Relaxed structures: MgSe/ZnS0.25Te0.75 on ZnS0.25Te0.75(001)

Each layer is strained to the substrate's lattice, and an alloy is one quasirandom cell.

Bulk MgSe, strained in its (001) plane (MgSe), relaxed in r2SCAN+rVV10:
{"group": "I-4m2", "cell": {"a": 4.178, "c": 5.971}, "sites": [["Mg", "2d", 0, 0.5, 0.75], ["Se", "2b", 0, 0, 0.5]]}

A superlattice of the two layers (24 Mg, 6 S, 24 Se, 18 Te and 24 Zn atoms), relaxed in r2SCAN:
96
Lattice="8.3552 0 0 0 8.3552 0 0 0 35.6313" pbc="T T T"
Mg 0.038 4.021 0.631
Mg 0.007 0.153 0.699
Mg 4.146 4.201 0.831
Mg 4.177 8.334 0.898
Se 6.322 4.163 2.194
Se 2.036 0.016 2.284
Se 6.324 0.018 2.269
Se 2.033 4.162 2.261
Mg 6.277 2.111 3.745
Mg 6.31 6.248 3.71
Mg 2.048 6.261 3.737
Mg 2.081 2.095 3.772
Se 4.186 2.095 5.224
Se 4.186 6.263 5.171
Se 8.349 2.095 5.251
Se 8.349 6.262 5.253
Mg 8.354 0.002 6.726
Mg 0.001 4.178 6.734
Mg 4.179 4.193 6.697
Mg 4.18 8.343 6.69
Se 2.099 0 8.196
Se 6.258 0 8.194
Se 2.1 4.181 8.197
Se 6.258 4.181 8.194
Mg 2.092 2.093 9.687
Mg 6.265 2.091 9.678
Mg 2.091 6.265 9.687
Mg 6.266 6.267 9.677
Se 4.185 2.099 11.167
Se 8.35 2.099 11.169
Se 4.185 6.26 11.162
Se 8.35 6.26 11.163
Mg 4.186 0 12.633
Mg 8.349 8.352 12.644
Mg 4.201 4.182 12.664
Mg 8.334 4.184 12.673
Se 2.096 4.188 14.118
Se 2.097 8.348 14.099
Se 6.261 8.349 14.129
Se 6.261 4.187 14.2
Mg 2.095 2.085 15.568
Mg 6.259 2.056 15.644
Mg 2.116 6.274 15.603
Mg 6.245 6.305 15.677
Se 4.139 2.048 17.102
Se 0.036 2.051 17.074
Se 0.038 6.314 17.076
Se 4.144 6.305 17.166
Zn 0.013 4.188 18.343
Zn 4.162 4.145 18.429
Zn 0.157 0.002 18.499
Zn 4.016 0.034 18.57
S 2.053 0.035 19.937
Te 6.297 0.021 19.924
Te 2.051 4.169 19.949
Te 6.301 4.151 19.927
Zn 2.067 6.443 21.3
Zn 1.946 1.951 21.393
Zn 6.278 6.271 21.437
Zn 6.451 2.074 21.525
Te 4.165 2.067 22.841
S 0.042 2.06 22.864
Te 0.031 6.284 22.95
Te 4.142 6.288 22.925
Zn 0.002 0.194 24.324
Zn 0.015 3.974 24.299
Zn 4.161 4.131 24.428
Zn 4.178 0.046 24.459
Te 2.058 0.079 25.949
Te 2.056 4.073 25.948
Te 6.298 0.088 25.95
Te 6.293 4.094 25.953
Zn 2.065 6.251 27.345
Zn 6.288 6.285 27.389
Zn 2.088 2.072 27.658
Zn 6.252 2.063 27.676
S 4.143 2.05 28.912
S 0.021 2.05 28.902
Te 0.022 6.289 28.93
Te 4.153 6.283 28.92
Zn 0.004 3.994 30.217
Zn 4.168 3.979 30.257
Zn 0.138 0.169 30.35
Zn 4.016 0.177 30.378
S 2.056 0.112 31.766
Te 6.276 0.094 31.772
Te 2.065 4.112 31.792
Te 6.285 4.085 31.793
Zn 2.065 6.462 33.047
Zn 6.26 6.281 33.201
Zn 1.953 1.952 33.307
Zn 6.438 2.071 33.471
Te 0.032 6.3 34.701
Te 4.123 6.302 34.693
S 0.053 2.054 34.772
Te 4.151 2.058 34.787
